Relaxed crystal structures

LaCuSe2 (P21/c), relaxed in PBE:
{"group": "P2_1/c", "cell": {"a": 6.855, "b": 7.616, "c": 7.28, "beta": 97.01}, "sites": [["La", "4e", 0.1916, 0.0489, 0.2985], ["Cu", "4e", 0.4334, 0.662, 0.4566], ["Se", "4e", 0.0885, 0.7254, 0.4987], ["Se", "4e", 0.4059, 0.1132, 0.7213]]}

Cu3VSe4 (P-43m), relaxed in PBE:
{"group": "P-43m", "cell": {"a": 5.641}, "sites": [["V", "1a", 0, 0, 0], ["Cu", "3d", 0.5, 0, 0], ["Se", "4e", 0.242, 0.242, 0.242]]}

Cu3VSe4 (P-43m), relaxed in PBE:
{"group": "P-43m", "cell": {"a": 5.548}, "sites": [["V", "1a", 0, 0, 0], ["Cu", "3c", 0, 0.5, 0.5], ["Se", "4e", 0.244, 0.244, 0.244]]}

Cu3NbSe4 (P-43m), relaxed in PBE:
{"group": "P-43m", "cell": {"a": 5.722}, "sites": [["Nb", "1a", 0, 0, 0], ["Cu", "3d", 0.5, 0, 0], ["Se", "4e", 0.2482, 0.2482, 0.2482]]}

KCu2VS4 (Ama2), relaxed in PBE:
{"group": "Ama2", "cell": {"a": 7.471, "b": 18.233, "c": 5.412}, "sites": [["K", "4b", 0.75, 0.1828, 0.24], ["V", "4b", 0.25, 0.108, 0.002], ["Cu", "4a", 0, 0, -0.0136], ["Cu", "4b", 0.25, 0.1064, 0.5024], ["S", "4b", 0.25, 0.0073, 0.2359], ["S", "4b", 0.25, 0.2044, 0.2364], ["S", "8c", 0.0097, 0.1078, 0.7681]]}
